Relaxed surfaces of CaCo2Si2 (I4/mmm)

Miller indices refer to the conventional cell with roughly a = 3.9 Å, c = 9.9 Å. A slab's termination, or an adsorbate's site, needn't be the most stable one. Unless it was free, the lattice is the bulk crystal's, which may come from another functional.

A (103) slab (6 Ca, 12 Co and 12 Si atoms), relaxed in r2SCAN:
30
Lattice="3.8646 0 0 -1.9323 7.62 0 0 0 28.8156" pbc="T T F"
Co 1.932 1.658 7.752
Si 0 7.126 7.987
Ca 1.932 4.766 8.095
Si 0 2.444 8.399
Co 0 0.191 8.818
Co 0 6.285 10.038
Si 0 4.059 10.38
Ca 1.932 1.757 10.641
Si 1.932 7.026 10.914
Co 1.932 4.814 11.261
Co 0 3.343 12.518
Si 0 1.127 12.903
Ca 0 6.419 13.163
Si 1.932 4.086 13.388
Co 1.932 1.872 13.78
Co 0 0.408 15.036
Si 1.932 5.814 15.428
Ca 0 3.48 15.653
Si 1.932 1.153 15.912
Co 0 6.557 16.298
Co 1.932 5.086 17.555
Si 1.932 2.873 17.901
Ca 0 0.522 18.174
Si 0 5.841 18.436
Co 0 3.615 18.777
Co 1.932 2.089 19.997
Si 0 7.456 20.417
Ca 1.932 5.134 20.721
Si 0 2.774 20.829
Co 0 0.621 21.064

A (112) slab (6 Ca, 12 Co and 12 Si atoms), relaxed in r2SCAN:
30
Lattice="5.4654 0 0 0 5.6504 0 0 0 28.2584" pbc="T T F"
Si 0 3.153 7.598
Ca 2.733 4.4 7.94
Co 1.344 1.573 8.296
Co 4.121 1.573 8.296
Si 0 5.491 8.711
Si 2.733 1.903 9.94
Co 1.36 0.184 10.511
Co 4.105 0.184 10.511
Ca 0 3.039 10.565
Si 2.733 4.189 11.173
Si 0 0.503 12.27
Ca 2.733 1.681 12.932
Co 1.37 4.503 12.936
Co 4.096 4.503 12.936
Si 0 2.839 13.571
Si 2.733 4.861 14.688
Ca 0 0.369 15.326
Co 1.363 3.197 15.323
Co 4.102 3.197 15.323
Si 2.733 1.547 15.988
Si 0 3.511 17.086
Co 1.372 1.865 17.747
Co 4.093 1.865 17.747
Ca 2.733 4.661 17.693
Si 0 0.146 18.318
Si 2.733 2.209 19.547
Co 1.389 0.476 19.963
Co 4.077 0.476 19.963
Ca 0 3.3 20.319
Si 2.733 4.547 20.66

A (001) slab (6 Ca, 12 Co and 12 Si atoms), relaxed in r2SCAN:
30
Lattice="5.4654 0 0 0 5.4654 0 0 0 29.857" pbc="T T F"
Ca 0 0 7.698
Si 2.733 0 8.87
Si 0 2.733 8.872
Co 1.377 1.377 9.994
Co 4.088 1.377 9.994
Co 1.377 4.089 9.994
Co 4.088 4.089 9.994
Si 0 0 11.122
Si 2.733 2.733 11.154
Ca 2.733 0 12.468
Ca 0 2.733 12.47
Si 0 0 13.777
Si 2.733 2.733 13.78
Co 1.366 1.366 14.929
Co 4.1 1.366 14.929
Co 1.366 4.099 14.929
Co 4.1 4.099 14.929
Si 2.733 0 16.077
Si 0 2.733 16.08
Ca 0 0 17.387
Ca 2.733 2.733 17.389
Si 2.733 0 18.703
Si 0 2.733 18.735
Co 1.377 1.356 19.863
Co 4.088 1.356 19.863
Co 1.377 4.109 19.863
Co 4.088 4.109 19.863
Si 0 0 20.985
Si 2.733 2.733 20.987
Ca 0 2.733 22.159

A (101) slab (4 Ca, 8 Co and 8 Si atoms), relaxed in r2SCAN:
20
Lattice="3.8646 0 0 -1.9323 5.3098 0 0 0 28.4561" pbc="T T F"
Si 1.932 0.998 7.439
Co 0 1.397 8.142
Ca 1.932 3.902 8.554
Co 1.932 0.94 9.77
Si 0 2.015 10.23
Si 0 4.43 11.086
Co 0 0.192 11.524
Ca 1.932 2.513 12.452
Co 0 4.797 13.319
Si 0 0.547 13.737
Si 0 3.041 14.719
Co 1.932 4.1 15.137
Ca 1.932 1.074 16.004
Co 0 3.395 16.932
Si 1.932 4.467 17.37
Si 0 1.572 18.226
Co 1.932 2.648 18.686
Ca 0 4.995 19.902
Co 0 2.19 20.314
Si 1.932 2.59 21.017

A (001) slab (3 Ca, 6 Co and 6 Si atoms), relaxed in r2SCAN with the first 5 atoms held:
15
Lattice="3.8646 0 0 0 3.8646 0 0 0 28.5347" pbc="T T F"
Si 1.932 1.932 12.456
Co 1.932 0 13.606
Co 0 1.932 13.606
Si 0 0 14.757
Ca 1.932 1.932 16.079
Si 0 0 7.658
Co 1.932 0 8.718
Co 0 1.932 8.718
Si 1.932 1.932 9.842
Ca 0 0 11.147
Si 0 0 17.42
Co 1.932 0 18.565
Co 0 1.932 18.565
Si 1.932 1.932 19.745
Ca 0 0 20.933

A (100) slab (6 Ca, 12 Co and 12 Si atoms), relaxed in r2SCAN:
30
Lattice="3.8646 0 0 0 9.8914 0 0 0 24.6816" pbc="T T F"
Ca 0 0 7.405
Si 0 3.619 7.432
Si 0 6.272 7.432
Co 1.932 2.544 7.686
Co 1.932 7.347 7.686
Co 0 2.447 9.434
Ca 1.932 4.946 9.367
Co 0 7.444 9.434
Si 1.932 1.275 9.468
Si 1.932 8.616 9.468
Ca 0 0 11.413
Co 1.932 2.463 11.376
Si 0 3.601 11.352
Si 0 6.29 11.352
Co 1.932 7.428 11.376
Si 1.932 1.345 13.329
Co 0 2.482 13.305
Ca 1.932 4.946 13.268
Co 0 7.409 13.305
Si 1.932 8.547 13.329
Co 1.932 2.498 15.247
Si 0 3.671 15.214
Si 0 6.221 15.214
Co 1.932 7.393 15.247
Ca 0 0 15.315
Co 0 2.401 16.996
Co 0 7.49 16.996
Si 1.932 1.327 17.249
Si 1.932 8.565 17.249
Ca 1.932 4.946 17.276

A (102) slab (7 Ca, 14 Co and 14 Si atoms), relaxed in r2SCAN:
35
Lattice="3.8646 0 0 0 12.5531 0 0 0 25.5723" pbc="T T F"
Si 0 5.376 7.581
Ca 1.932 2.892 8.185
Co 1.932 5.693 8.355
Co 1.932 12.296 8.459
Si 0 0.64 8.946
Si 1.932 10.223 9.086
Ca 0 7.837 9.469
Co 0 4.696 9.793
Co 0 11.047 9.768
Si 1.932 5.578 10.53
Si 0 2.596 10.597
Ca 1.932 0.365 11.273
Co 1.932 3.486 11.313
Co 1.932 9.752 11.251
Si 1.932 7.637 12.025
Si 0 10.65 11.973
Co 0 8.54 12.734
Co 0 2.289 12.838
Ca 0 5.414 12.786
Si 1.932 3.192 13.547
Si 0 0.178 13.599
Co 1.932 1.077 14.321
Co 1.932 7.342 14.259
Ca 1.932 10.464 14.299
Si 1.932 5.25 15.042
Si 0 8.232 14.975
Co 0 6.133 15.779
Co 0 12.335 15.804
Ca 0 2.992 16.103
Si 1.932 0.606 16.486
Si 0 10.189 16.626
Co 1.932 11.086 17.114
Co 1.932 5.136 17.217
Ca 1.932 7.937 17.388
Si 0 5.453 17.991

A (305) slab (10 Ca, 20 Co and 20 Si atoms), relaxed in r2SCAN:
50
Lattice="3.8646 0 0 -1.9323 17.7055 0 0 0 26.5309" pbc="T T F"
Si 0 5.761 7.573
Co 1.932 6.082 8.325
Ca 1.932 3.302 8.386
Si 1.932 10.871 8.589
Co 1.932 0.182 8.91
Ca 0 8.367 9.215
Si 0 1.115 9.328
Co 0 11.227 9.338
Si 0 15.865 9.693
Co 0 5.236 9.842
Ca 1.932 13.498 10.276
Co 1.932 16.743 10.31
Si 1.932 6.18 10.499
Si 0 3.211 10.816
Co 1.932 10.374 10.849
Co 1.932 4.159 11.455
Si 0 11.327 11.511
Ca 1.932 1.032 11.666
Si 1.932 8.352 11.824
Co 0 15.566 11.888
Co 0 9.302 12.449
Si 1.932 16.521 12.537
Ca 0 6.199 12.763
Si 0 13.514 12.824
Co 0 3.084 13.074
Co 1.932 14.475 13.457
Si 1.932 4.044 13.707
Ca 1.932 11.36 13.767
Si 0 1.038 13.994
Co 1.932 8.257 14.082
Co 1.932 1.993 14.643
Si 0 9.207 14.707
Ca 0 16.527 14.865
Si 1.932 6.232 15.02
Co 0 13.4 15.076
Co 0 7.185 15.682
Si 1.932 14.348 15.715
Si 0 11.378 16.032
Co 0 0.816 16.221
Ca 0 4.06 16.255
Co 1.932 12.323 16.689
Si 1.932 1.694 16.838
Co 1.932 6.332 17.193
Si 1.932 16.444 17.203
Ca 1.932 9.192 17.316
Co 0 17.377 17.62
Si 0 6.688 17.942
Ca 0 14.257 18.145
Co 0 11.477 18.206
Si 1.932 11.798 18.958

A (107) slab (8 Ca, 16 Co and 16 Si atoms), relaxed in r2SCAN with the first 16 atoms held:
40
Lattice="3.8646 0 0 -1.9323 14.402 0 0 0 26.3857" pbc="T T F"
Co 0 9.69 11.245
Si 1.932 5.666 11.491
Si 0 11.9 11.662
Co 1.932 7.876 11.908
Ca 1.932 14.169 12.24
Co 0 6.061 12.572
Si 1.932 2.036 12.818
Si 0 8.271 12.989
Co 1.932 4.246 13.235
Ca 1.932 10.539 13.567
Co 0 2.431 13.899
Si 0 12.808 14.146
Si 0 4.641 14.316
Co 1.932 0.616 14.563
Ca 1.932 6.91 14.894
Co 1.932 13.203 15.226
Si 0 2.158 7.684
Co 0 4.273 8.152
Co 1.932 2.543 8.667
Si 1.932 12.951 8.949
Si 1.932 4.794 9.046
Co 0 0.713 9.321
Ca 0 7.077 9.547
Co 0 13.312 9.947
Si 1.932 9.348 10.223
Si 1.932 1.105 10.363
Co 1.932 11.514 10.611
Ca 0 3.407 10.909
Si 0 9.213 15.452
Si 0 1.008 15.651
Co 0 11.409 15.903
Ca 1.932 3.264 16.224
Co 1.932 9.605 16.515
Si 0 5.525 16.771
Si 1.932 11.812 17.007
Co 0 7.775 17.165
Ca 0 13.999 17.462
Co 1.932 6.049 17.635
Si 1.932 8.148 18.212
Ca 0 10.358 18.763

A (105) slab (12 Ca, 24 Co and 24 Si atoms), relaxed in r2SCAN:
60
Lattice="7.7293 0 0 -1.9323 10.8538 0 0 0 25.5858" pbc="T T F"
Ca 0 0.151 7.665
Si 1.964 2.382 7.94
Si 5.766 2.384 7.94
Co 1.936 4.53 8.203
Co 5.794 4.533 8.199
Co 0 2.863 8.878
Co 3.865 2.857 8.926
Si 0 5.147 8.998
Si 3.865 5.13 9.026
Ca 1.934 7.467 9.219
Ca 5.795 7.444 9.3
Si 0.014 9.752 9.591
Si 3.851 9.753 9.593
Co 1.943 1.123 9.755
Co 5.787 1.123 9.754
Co 1.932 10.265 10.601
Co 5.797 10.254 10.596
Si 0 1.635 10.752
Si 3.865 1.636 10.786
Ca 1.928 3.987 11.034
Ca 5.801 3.986 11.034
Si 0.004 6.287 11.313
Si 3.86 6.285 11.324
Co 0 8.534 11.473
Co 3.865 8.533 11.473
Co 1.931 6.829 12.347
Co 5.799 6.821 12.353
Si 1.932 9.065 12.492
Si 5.797 9.058 12.495
Ca 1.92 0.533 12.793
Ca 5.81 0.534 12.793
Si 0 2.863 13.091
Si 3.865 2.856 13.094
Co -0.002 5.1 13.233
Co 3.866 5.092 13.238
Co 1.932 3.388 14.113
Co 5.797 3.387 14.113
Si 1.937 5.636 14.262
Si 5.792 5.633 14.273
Ca -0.004 7.935 14.552
Ca 3.869 7.934 14.551
Si 1.932 10.285 14.8
Si 5.797 10.286 14.834
Co -0.001 1.667 14.989
Co 3.865 1.655 14.985
Co 0.01 10.798 15.831
Co 3.854 10.798 15.831
Si 1.946 2.168 15.993
Si 5.783 2.168 15.995
Ca 0.002 4.477 16.286
Ca 3.863 4.454 16.367
Si 1.932 6.791 16.56
Si 5.797 6.774 16.587
Co 1.932 9.064 16.66
Co 5.797 9.057 16.708
Co 0.003 7.388 17.387
Co 3.861 7.391 17.383
Si 0.031 9.537 17.646
Si 3.833 9.539 17.645
Ca 0 0.916 17.921

A (116) slab (8 Ca, 16 Co and 16 Si atoms), relaxed in r2SCAN:
40
Lattice="5.4654 0 0 0 9.5744 0 0 0 25.4597" pbc="T T F"
Si 0 3.382 7.617
Ca 0 0.317 7.812
Co 1.398 5.036 7.962
Co 4.067 5.036 7.962
Si 0 6.762 8.085
Si 2.733 0.94 8.985
Ca 2.733 7.483 9.132
Co 1.367 2.684 9.227
Co 4.098 2.684 9.227
Si 2.733 4.44 9.584
Si 0 8.105 10.29
Co 1.352 0.307 10.621
Co 4.113 0.307 10.621
Ca 0 5.119 10.619
Si 0 2.073 10.903
Si 2.733 5.793 11.768
Ca 2.733 2.76 12.028
Co 1.369 7.561 12.005
Co 4.097 7.561 12.005
Si 2.733 9.319 12.307
Si 0 3.455 13.153
Ca 0 0.439 13.432
Co 1.364 5.212 13.454
Co 4.101 5.212 13.454
Si 0 6.981 13.691
Si 2.733 1.126 14.556
Co 1.38 2.892 14.839
Co 4.085 2.892 14.839
Ca 2.733 7.655 14.841
Si 2.733 4.669 15.17
Si 0 8.333 15.875
Co 1.365 0.515 16.233
Co 4.1 0.515 16.233
Ca 0 5.291 16.328
Si 0 2.259 16.474
Si 2.733 6.012 17.374
Co 1.335 7.738 17.498
Co 4.131 7.738 17.498
Ca 2.733 2.882 17.648
Si 2.733 9.391 17.843

A (105) slab (6 Ca, 12 Co and 12 Si atoms), relaxed in r2SCAN with the first 12 atoms held:
30
Lattice="3.8646 0 0 -1.9323 10.8538 0 0 0 25.2892" pbc="T T F"
Si 0 1.651 10.735
Ca 1.932 3.974 11.032
Si 0 6.296 11.329
Co 0 8.541 11.472
Co 1.932 6.82 12.353
Si 1.932 9.065 12.496
Ca 1.932 0.533 12.793
Si 0 2.856 13.09
Co 0 5.1 13.233
Co 1.932 3.38 14.114
Si 1.932 5.625 14.257
Ca 0 7.947 14.554
Ca 0 0.119 7.623
Si 1.932 2.363 7.863
Co 1.932 4.513 8.206
Co 0 2.857 8.863
Si 0 5.133 9.003
Ca 1.932 7.449 9.256
Si 0 9.732 9.557
Co 1.932 1.13 9.742
Co 1.932 10.264 10.589
Si 1.932 10.273 14.805
Co 0 1.649 14.964
Co 0 10.784 15.8
Si 1.932 2.117 15.95
Ca 0 4.456 16.351
Si 1.932 6.785 16.575
Co 1.932 9.064 16.675
Co 0 7.404 17.398
Si 0 9.559 17.606
